Relaxed structures from a DFT study of these cases:
- H2O adsorbed on a full inhibitor layer of butylphosphonic acid (bound by BuPO3H2 → PC4H10O3* + ½ H2; 5.4 per nm²) on bare Cu(111)
- the reaction C4H10O3P* + H2O → BuPO3H2 + OH* at a full inhibitor layer of butylphosphonic acid (bound by BuPO3H2 → PC4H10O3* + ½ H2; 5.4 per nm²) on bare Cu(111)

They can include metastable forms and reference structures, such as a clean host or a free molecule. Learned potentials proposed many of the starting structures, and made any amorphous part.

A slab (C28Cu108H71O22P7), relaxed in r2SCAN+rVV10 with the first 54 atoms held:
236
Lattice="13.0813 0 0 -6.5407 11.3288 0 0 0 30" pbc="T T F"
Cu 2.907 0 6
Cu 7.267 0 6
Cu 11.628 0 6
Cu 0.727 1.259 6
Cu 5.087 1.259 6
Cu 9.448 1.259 6
Cu -1.454 2.518 6
Cu 2.907 2.518 6
Cu 7.267 2.518 6
Cu 0.727 3.776 6
Cu 5.087 3.776 6
Cu 9.448 3.776 6
Cu -1.454 5.035 6
Cu 2.907 5.035 6
Cu 7.267 5.035 6
Cu -3.634 6.294 6
Cu 0.727 6.294 6
Cu 5.087 6.294 6
Cu -1.454 7.553 6
Cu 2.907 7.553 6
Cu 7.267 7.553 6
Cu -3.634 8.811 6
Cu 0.727 8.811 6
Cu 5.087 8.811 6
Cu -5.814 10.07 6
Cu -1.453 10.07 6
Cu 2.907 10.07 6
Cu 1.454 0 8.056
Cu 5.814 0 8.056
Cu 10.174 0 8.056
Cu -0.727 1.259 8.056
Cu 3.634 1.259 8.056
Cu 7.994 1.259 8.056
Cu 1.454 2.518 8.056
Cu 5.814 2.518 8.056
Cu 10.174 2.518 8.056
Cu -0.727 3.776 8.056
Cu 3.634 3.776 8.056
Cu 7.994 3.776 8.056
Cu -2.907 5.035 8.056
Cu 1.454 5.035 8.056
Cu 5.814 5.035 8.056
Cu -0.727 6.294 8.056
Cu 3.634 6.294 8.056
Cu 7.994 6.294 8.056
Cu -2.907 7.553 8.056
Cu 1.454 7.553 8.056
Cu 5.814 7.553 8.056
Cu -5.087 8.811 8.056
Cu -0.727 8.811 8.056
Cu 3.634 8.811 8.056
Cu -2.907 10.07 8.056
Cu 1.454 10.07 8.056
Cu 5.814 10.07 8.056
Cu 2.172 1.229 10.073
Cu 6.53 1.224 10.13
Cu 10.888 1.259 10.077
Cu -0.028 2.515 10.074
Cu 4.365 2.479 10.098
Cu 2.179 3.78 10.082
Cu 6.529 3.751 10.097
Cu -0.017 5.034 10.127
Cu 4.348 5.018 10.076
Cu 8.708 4.997 10.075
Cu -2.164 6.274 10.099
Cu 6.519 6.281 10.082
Cu 0.006 7.526 10.101
Cu 4.356 7.549 10.141
Cu 8.704 7.538 10.084
Cu -2.19 8.792 10.107
Cu 2.175 8.795 10.145
Cu -4.359 10.031 10.125
Cu 4.356 10.035 10.085
Cu -0.013 10.062 10.107
Cu -2.212 11.312 10.098
Cu 2.171 11.313 10.101
Cu 6.539 11.295 10.09
Cu 8.699 2.51 10.154
Cu 10.875 3.765 10.158
Cu 2.179 6.285 10.151
Cu 6.538 8.795 10.164
Cu 9.463 6.246 12.014
Cu 5.12 11.327 12.025
Cu 2.812 0.002 12.148
Cu 0.711 1.274 12.056
Cu 9.453 1.285 12.109
Cu -1.436 2.499 12.143
Cu 2.865 2.496 12.073
Cu 0.759 3.744 12.081
Cu 5.047 3.714 12.087
Cu 7.219 4.984 12.055
Cu 5.067 6.234 12.095
Cu -1.467 7.516 12.114
Cu 0.721 8.802 12.108
Cu 2.923 10.031 12.124
Cu -1.539 10.052 12.079
Cu 4.999 1.255 12.174
Cu 7.217 2.491 12.165
Cu 9.406 3.772 12.25
Cu -1.456 5.029 12.185
Cu 2.914 4.964 12.163
Cu 0.766 6.239 12.194
Cu 7.26 7.486 12.151
Cu 2.918 7.558 12.199
Cu -3.659 8.704 12.17
Cu 5.138 8.773 12.224
Cu 7.255 10.041 12.192
Cu 0.799 11.297 12.164
O -0.592 8.438 13.749
O 3.855 11.119 13.657
O -1.657 11.245 13.667
O 7.409 5.996 13.79
O 4.293 5.289 13.895
O -4.84 10.734 13.89
H -0.738 11.096 14.002
O -1.221 2.429 14.141
O 6.651 2.426 14.076
O -1.571 4.951 14.152
O 3.208 7.54 14.215
O -3.68 8.549 14.225
O 0.881 11.316 14.218
O 8.992 4.087 14.28
O 0.732 6.369 14.251
O 5.42 9.267 14.323
H 0.747 4.934 14.743
H 12.18 1.171 14.805
P 0.122 7.636 14.848
P 4.717 10.537 14.801
H -2.391 10.948 14.812
P 7.32 1.343 14.916
H 8.932 2.737 14.942
P -0.985 3.76 14.865
P 8.272 5.304 14.856
P 3.987 6.407 14.893
H -3.741 7.237 14.914
P -4.167 9.828 14.936
O 0.582 3.966 14.999
H 5.431 7.951 15.043
H 2.137 8.208 14.989
O 12.33 0.253 15.234
O 8.763 1.814 15.338
O 9.274 6.354 15.432
O 5.291 7.043 15.489
O 1.28 8.487 15.47
O -2.992 10.598 15.608
H 6.546 4.124 15.949
H -1.796 6.748 15.884
H 2.23 5.253 15.963
H 7.144 8.659 15.959
H 2.769 9.825 15.957
H 5.345 0.918 16.128
C -0.976 7.378 16.227
C 3.69 10.327 16.247
C 7.297 4.844 16.284
C 3.104 5.791 16.324
C -5.213 9.39 16.322
C 6.37 1.154 16.43
H 10.508 3.012 16.4
H 9.941 0.023 16.5
C -1.631 3.548 16.524
H -1.398 8.367 16.45
H 6.764 5.757 16.555
H -5.771 10.29 16.593
H 4.27 4.022 16.747
H -0.216 1.947 16.912
H 6.332 2.139 16.905
H -1.876 4.528 16.937
H 2.738 6.68 16.852
H 0.486 10.481 16.896
H 4.74 8.658 17.14
H 0.111 5.796 17.229
H -3.841 7.975 17.221
H 8.542 3.356 17.252
C 3.882 4.895 17.285
C 6.889 0.108 17.412
C 4.352 9.637 17.437
C -0.704 2.762 17.454
C 8.104 4.332 17.479
C -0.301 6.785 17.463
C -4.456 8.825 17.528
H 8.94 5.014 17.672
H 4.745 5.433 17.688
H 7.877 0.407 17.78
H 0.099 3.418 17.803
H 0.553 7.406 17.756
H 5.214 10.222 17.775
H -3.774 9.584 17.925
H 2.118 3.911 17.982
H 6.94 7.666 18.185
H 2.466 8.971 18.212
H -1.584 10.952 18.198
H 10.845 1.509 18.278
H -2.135 6.072 18.335
C 2.974 4.433 18.421
H 6.388 3.585 18.54
C 11.633 2.177 18.648
C -1.267 6.671 18.636
C 7.66 8.372 18.618
C 3.376 9.45 18.593
C -0.606 11.256 18.588
C 7.261 4.214 18.742
H 4.056 2.628 18.933
H 2.567 5.314 18.933
H -1.663 7.665 18.87
H -0.001 0.616 19.05
H 6.866 5.202 19.008
H 7.07 9.23 18.958
H 3.063 10.431 18.968
H 5.782 0.895 19.081
H 0.081 9.273 19.131
H 11.121 2.98 19.192
C 3.663 3.522 19.425
H 4.257 7.63 19.374
H 8.912 6.835 19.494
C -0.521 1.416 19.585
C -0.109 10.239 19.606
H 8.419 2.636 19.671
H -0.238 5.059 19.661
C 3.962 8.623 19.728
C 8.363 7.728 19.804
C 8.047 3.637 19.91
H 4.498 4.029 19.914
C -0.618 6.063 19.871
H 0.241 2.078 20.004
H 8.913 4.261 20.146
H 4.853 9.099 20.145
H 0.827 10.566 20.065
H 2.972 3.194 20.203
H 0.227 6.671 20.205
H -3.999 8.416 20.255
H 12.015 0.964 20.416
H -0.836 10.082 20.406
H 3.244 8.489 20.54
H 7.653 7.43 20.578
H -1.324 5.988 20.7
H 7.435 3.56 20.81
